Relaxed structures from a DFT study of Al on Pt's site paired with one Pt vacancy in Pt2Al3 (P-3m1)

They can include metastable forms and reference structures, such as a clean host or a free molecule. Learned potentials proposed many of the starting structures, and made any amorphous part.

A periodic cell (Al82Pt52), relaxed in r2SCAN:
134
Lattice="12.636 0 0 -6.318 10.9431 0 0 0 15.5747" pbc="T T T"
Pt -2.11 6.077 0.849
Pt 2.109 6.077 0.849
Pt 6.318 6.074 0.843
Pt 0 9.747 0.843
Pt 4.196 2.473 0.855
Pt 8.44 2.473 0.855
Pt -4.274 9.774 0.893
Pt 4.274 9.775 0.893
Al 2.175 1.272 1.77
Al 6.318 1.251 1.806
Al 10.463 1.275 1.77
Al 4.216 4.884 1.82
Al 8.419 4.884 1.82
Al -0.001 4.958 1.804
Al 6.318 8.398 1.78
Al -2.086 8.506 1.789
Al 2.086 8.506 1.789
Al 6.317 10.94 2.843
Al -2.126 6.103 3.346
Al 2.124 6.102 3.346
Al 0 9.75 3.336
Al 4.23 2.452 3.355
Al 8.405 2.452 3.354
Al -0.001 2.569 3.401
Al 6.317 6.101 3.361
Al -4.05 9.644 3.372
Al 4.049 9.645 3.372
Pt 2.023 1.192 4.28
Pt 6.317 1.229 4.314
Pt 10.611 1.192 4.282
Pt -0.001 4.87 4.329
Pt 4.213 4.886 4.319
Pt 8.422 4.886 4.319
Pt -2.074 8.509 4.325
Pt 2.073 8.509 4.325
Pt 6.317 8.669 4.26
Al -2.074 3.626 5.106
Al 2.073 3.626 5.105
Al 4.207 0.022 5.183
Al 8.428 0.022 5.184
Al 6.317 3.666 5.162
Al -4.225 7.328 5.191
Al 0 7.299 5.214
Al 4.224 7.328 5.191
Al -0.001 0.301 5.651
Pt 4.179 2.459 6.031
Pt 8.455 2.459 6.031
Pt -2.107 6.066 6.036
Pt 2.106 6.066 6.036
Pt 6.318 6.119 6.028
Pt -0.001 9.74 6.03
Pt -4.244 9.768 6.055
Pt 4.243 9.768 6.055
Al 2.207 1.215 7.027
Al 6.317 1.23 6.994
Al 10.428 1.215 7.027
Al 0 4.929 6.99
Al 4.21 4.888 7.004
Al 8.424 4.888 7.004
Al -2.113 8.522 7.004
Al 2.112 8.522 7.004
Al 6.317 8.512 7.008
Al 0 2.384 8.471
Al 4.234 2.46 8.543
Al 8.401 2.46 8.543
Al -2.115 6.094 8.536
Al 2.114 6.094 8.536
Al 6.318 6.098 8.536
Al -0.001 9.74 8.528
Al -4.209 9.727 8.554
Al 4.209 9.727 8.554
Pt 2.109 1.235 9.502
Pt 6.317 1.228 9.491
Pt 10.527 1.235 9.501
Pt 0 4.839 9.462
Pt 4.216 4.881 9.498
Pt 8.419 4.881 9.498
Pt -2.101 8.521 9.5
Pt 2.1 8.521 9.5
Pt 6.318 8.526 9.507
Al 0 7.288 10.349
Al 0 0.019 10.388
Al 4.209 0.015 10.363
Al 8.426 0.015 10.363
Al -2.105 3.657 10.382
Al 2.104 3.658 10.382
Al 6.317 3.666 10.375
Al -4.211 7.31 10.365
Al 4.21 7.31 10.365
Pt -0.001 2.446 11.243
Pt 4.214 2.447 11.228
Pt 8.421 2.447 11.228
Pt -2.1 6.084 11.224
Pt 2.1 6.085 11.224
Pt 6.318 6.098 11.232
Pt -4.213 9.743 11.233
Pt 0 9.738 11.226
Pt 4.212 9.743 11.233
Al 2.099 1.238 12.204
Al 6.318 1.225 12.19
Al 10.536 1.238 12.203
Al 0 4.863 12.201
Al 4.215 4.878 12.198
Al 8.42 4.878 12.198
Al -2.105 8.528 12.188
Al 2.105 8.529 12.188
Al 6.318 8.53 12.201
Al 4.228 2.452 13.722
Al 8.408 2.451 13.722
Al -2.113 6.098 13.722
Al 2.113 6.098 13.722
Al 6.318 6.106 13.726
Al -4.207 9.748 13.73
Al 0 9.749 13.718
Al 4.206 9.748 13.73
Al -0.001 2.455 13.794
Pt 2.114 1.242 14.714
Pt 6.318 1.229 14.695
Pt 10.521 1.242 14.713
Pt 0 4.88 14.723
Pt 4.213 4.883 14.695
Pt 8.423 4.883 14.695
Pt -2.107 8.531 14.69
Pt 2.107 8.532 14.69
Pt 6.318 8.552 14.697
Al 0 0.123 15.468
Al -2.061 3.647 15.467
Al 2.06 3.648 15.466
Al 6.318 3.654 15.549
Al -4.209 7.323 15.547
Al 4.208 7.324 15.547
Al 4.21 0.01 15.554
Al 8.426 0.01 15.555
Al 0 7.321 15.551

A periodic cell (Al82Pt52), relaxed in r2SCAN:
134
Lattice="12.636 0 0 -6.318 10.9431 0 0 0 15.5747" pbc="T T T"
Al 6.327 3.625 0.013
Al -2.312 10.898 0.216
Al -5.955 10.693 0.33
Al 0.093 2.33 0.71
Pt 4.274 2.432 0.82
Pt 8.435 2.433 0.88
Pt -2.118 6.067 0.876
Pt 2.118 6.078 0.86
Pt 6.354 6.058 0.868
Pt -0.018 9.744 0.861
Pt 4.264 9.737 0.864
Al 6.344 1.207 1.819
Al 4.234 4.858 1.812
Al 8.436 4.85 1.839
Al -0.001 4.977 1.841
Al -2.007 8.44 1.819
Al 6.207 8.373 1.847
Al 2.115 8.525 1.821
Al 10.408 1.152 1.857
Pt 1.961 1.082 2.03
Al -4.251 9.729 3.153
Al -0.021 2.42 3.313
Al 4.235 2.432 3.279
Al 8.404 2.437 3.379
Al 6.326 6.023 3.373
Al -2.124 6.059 3.377
Al 2.137 6.077 3.357
Al 0.015 9.73 3.359
Al 4.215 9.708 3.374
Pt 6.305 1.206 4.325
Pt 10.547 1.212 4.322
Pt 0.012 4.838 4.308
Pt 4.21 4.837 4.319
Pt 8.427 4.85 4.343
Pt -2.132 8.524 4.282
Pt 2.111 8.503 4.332
Pt 6.342 8.5 4.306
Al 2.105 1.179 4.466
Al -0.016 7.286 5.146
Al 8.427 0.002 5.16
Al -2.091 3.634 5.199
Al 6.312 3.629 5.199
Al -4.206 7.3 5.188
Al 4.232 7.278 5.162
Al 2.109 3.738 5.364
Al -2.01 10.874 5.369
Al 6.225 10.87 5.383
Pt 0.081 2.372 5.982
Pt 4.133 2.37 5.971
Pt -2.104 6.072 6.048
Pt -4.211 9.807 5.958
Pt 8.434 2.424 6.06
Pt 2.107 6.111 6.061
Pt 6.331 6.07 6.057
Pt 0.039 9.691 6.068
Pt 4.179 9.692 6.069
Al 6.347 1.213 7.021
Al 10.512 1.212 7.026
Al -0.01 4.876 7.015
Al 4.234 4.869 7.015
Al 8.432 4.853 7.031
Al -2.101 8.479 7.012
Al 6.328 8.479 7.02
Al 2.114 1.2 7.114
Al 2.109 8.495 7.058
Al -0.002 2.432 8.531
Al 4.231 2.428 8.535
Al -4.201 9.704 8.538
Al 8.435 2.426 8.566
Al -2.098 6.071 8.56
Al 2.115 6.073 8.562
Al 6.332 6.069 8.559
Al 0.01 9.713 8.566
Al 4.22 9.715 8.571
Pt 2.121 1.204 9.546
Pt 6.327 1.21 9.513
Pt 10.542 1.206 9.513
Pt 0.009 4.859 9.506
Pt 4.221 4.851 9.506
Pt 8.44 4.853 9.525
Pt -2.102 8.502 9.514
Pt 2.119 8.501 9.55
Pt 6.334 8.508 9.514
Al -2.096 3.643 10.393
Al 2.119 3.641 10.388
Al 6.333 3.637 10.4
Al -4.197 7.292 10.406
Al 0.006 7.286 10.392
Al 4.227 7.289 10.399
Al -6.305 10.931 10.387
Al -2.097 10.931 10.386
Al 2.119 10.935 10.386
Pt 0.004 2.427 11.206
Pt 4.226 2.421 11.246
Pt 6.335 6.075 11.234
Pt 8.447 2.414 11.267
Pt -2.089 6.074 11.266
Pt 2.113 6.066 11.258
Pt -4.201 9.718 11.272
Pt 0.002 9.719 11.255
Pt 4.235 9.729 11.274
Al 2.124 1.196 12.23
Al 6.331 1.203 12.216
Al 10.547 1.205 12.244
Al 4.23 4.849 12.202
Al 8.438 4.847 12.22
Al 0.014 4.855 12.226
Al -2.11 8.52 12.238
Al 2.121 8.52 12.227
Al 6.349 8.512 12.236
Al 0.019 2.404 13.645
Al 4.242 2.396 13.739
Al 2.129 6.085 13.742
Al 6.336 6.079 13.727
Al 8.434 2.394 13.768
Al -2.089 6.088 13.758
Al -4.197 9.748 13.818
Al -0.01 9.735 13.753
Al 4.272 9.745 13.776
Pt 6.335 1.187 14.708
Pt 2.066 1.264 14.729
Pt 4.258 4.888 14.69
Pt 8.416 4.859 14.71
Pt 2.119 8.512 14.715
Pt 10.676 1.242 14.815
Pt 0.028 4.769 14.781
Pt -2.113 8.531 14.762
Pt 6.358 8.491 14.757
Al 2.231 3.682 15.491
Al 10.486 3.669 15.456
Al -4.194 7.332 15.494
Al 0.017 7.291 15.544
Al 4.219 7.292 15.557
Al 2.131 10.936 15.556

A periodic cell (Al82Pt52), relaxed in r2SCAN:
134
Lattice="12.636 0 0 -6.318 10.9431 0 0 0 15.5747" pbc="T T T"
Al 4.222 0.015 0.008
Al 6.31 3.649 0.002
Al 4.199 7.291 0.019
Al -0.1 2.556 0.787
Pt 4.21 2.439 0.857
Pt 8.441 2.445 0.88
Pt 2.081 6.088 0.922
Pt 6.333 6.112 0.87
Pt -4.213 9.724 0.88
Pt 0.013 9.732 0.856
Pt 4.224 9.713 0.866
Al 2.156 1.189 1.835
Al 6.323 1.216 1.825
Al 8.322 4.843 1.808
Al 4.228 4.877 1.828
Al -0.139 5.256 1.794
Al -2.064 8.542 1.812
Al 2.106 8.54 1.833
Al 6.333 8.518 1.848
Al 10.363 1.056 1.866
Pt -1.895 3.643 2.487
Al 0.053 2.339 3.448
Al 8.357 2.416 3.399
Al 4.237 2.451 3.358
Al -2.089 6.126 3.397
Al 2.197 6.137 3.387
Al 6.31 6.086 3.374
Al -4.191 9.73 3.376
Al 0.019 9.748 3.36
Al 4.223 9.689 3.388
Pt 6.313 1.218 4.338
Pt 10.53 1.216 4.338
Pt 2.136 1.252 4.318
Pt 4.213 4.858 4.331
Pt 8.458 4.873 4.296
Pt -2.073 8.514 4.304
Pt 2.099 8.516 4.338
Pt 6.329 8.512 4.349
Al 8.431 0.003 5.196
Al 6.337 3.666 5.196
Al -4.202 7.306 5.2
Al 4.228 7.305 5.204
Al -6.306 10.934 5.219
Al -2.101 10.94 5.193
Al -2.008 3.701 5.253
Al 2.087 3.675 5.326
Al 0.01 7.245 5.276
Pt 0.021 2.431 6.048
Pt 8.457 2.456 6.048
Pt -2.098 6.094 6.035
Pt 2.102 6.077 6.015
Pt 4.226 2.44 6.053
Pt 6.338 6.09 6.063
Pt -4.201 9.735 6.058
Pt 0.006 9.725 6.055
Pt 4.222 9.735 6.072
Al 0.002 4.873 6.95
Al 2.136 1.208 7.033
Al 6.335 1.224 7.024
Al 10.544 1.227 7.037
Al 4.235 4.87 7.021
Al 8.442 4.876 7.029
Al -2.098 8.53 7.03
Al 2.114 8.525 7.027
Al 6.329 8.524 7.035
Al 2.105 6.084 8.534
Al 4.229 2.443 8.551
Al 8.438 2.447 8.555
Al 0.014 2.453 8.55
Al -2.086 6.089 8.555
Al 6.336 6.088 8.555
Al -4.197 9.738 8.563
Al 0.009 9.74 8.553
Al 4.221 9.745 8.566
Pt 2.126 1.227 9.524
Pt 6.332 1.23 9.523
Pt 10.537 1.231 9.526
Pt 0.011 4.879 9.496
Pt 4.221 4.874 9.508
Pt 8.439 4.874 9.526
Pt -2.094 8.524 9.531
Pt 2.116 8.524 9.518
Pt 6.329 8.528 9.519
Al 0.012 0.014 10.381
Al 4.224 0.01 10.38
Al 8.436 0.013 10.38
Al -2.091 3.669 10.388
Al 2.116 3.664 10.374
Al 6.332 3.661 10.384
Al -4.196 7.307 10.392
Al 0.008 7.302 10.379
Al 4.219 7.312 10.378
Pt 0.011 2.444 11.225
Pt 2.117 6.093 11.241
Pt 6.323 6.1 11.231
Pt 4.225 2.445 11.255
Pt 8.444 2.444 11.263
Pt -2.094 6.092 11.278
Pt -4.205 9.74 11.262
Pt 0.012 9.739 11.254
Pt 4.223 9.749 11.264
Al 2.125 1.226 12.213
Al 6.338 1.228 12.206
Al 10.539 1.232 12.239
Al 0.01 4.891 12.22
Al 4.219 4.878 12.199
Al 8.431 4.886 12.216
Al -2.094 8.52 12.226
Al 2.115 8.522 12.212
Al 6.324 8.527 12.216
Al 0.027 2.445 13.673
Al 4.244 2.439 13.737
Al 2.13 6.102 13.738
Al 6.301 6.105 13.719
Al -4.204 9.737 13.748
Al 0.005 9.747 13.741
Al 8.427 2.454 13.752
Al -2.102 6.108 13.811
Al 4.213 9.732 13.755
Pt 6.332 1.225 14.702
Pt 2.081 1.251 14.742
Pt 4.236 4.892 14.701
Pt 8.38 4.904 14.723
Pt -2.107 8.522 14.744
Pt 2.104 8.51 14.712
Pt 6.318 8.502 14.714
Pt 10.622 1.309 14.801
Pt 0.025 4.818 14.774
Al 2.184 3.693 15.443
Al -2.183 3.843 15.434
Al -0.038 7.296 15.435
Al 8.436 0.007 15.541
Al -4.169 7.292 15.488
Al 6.335 10.897 15.476
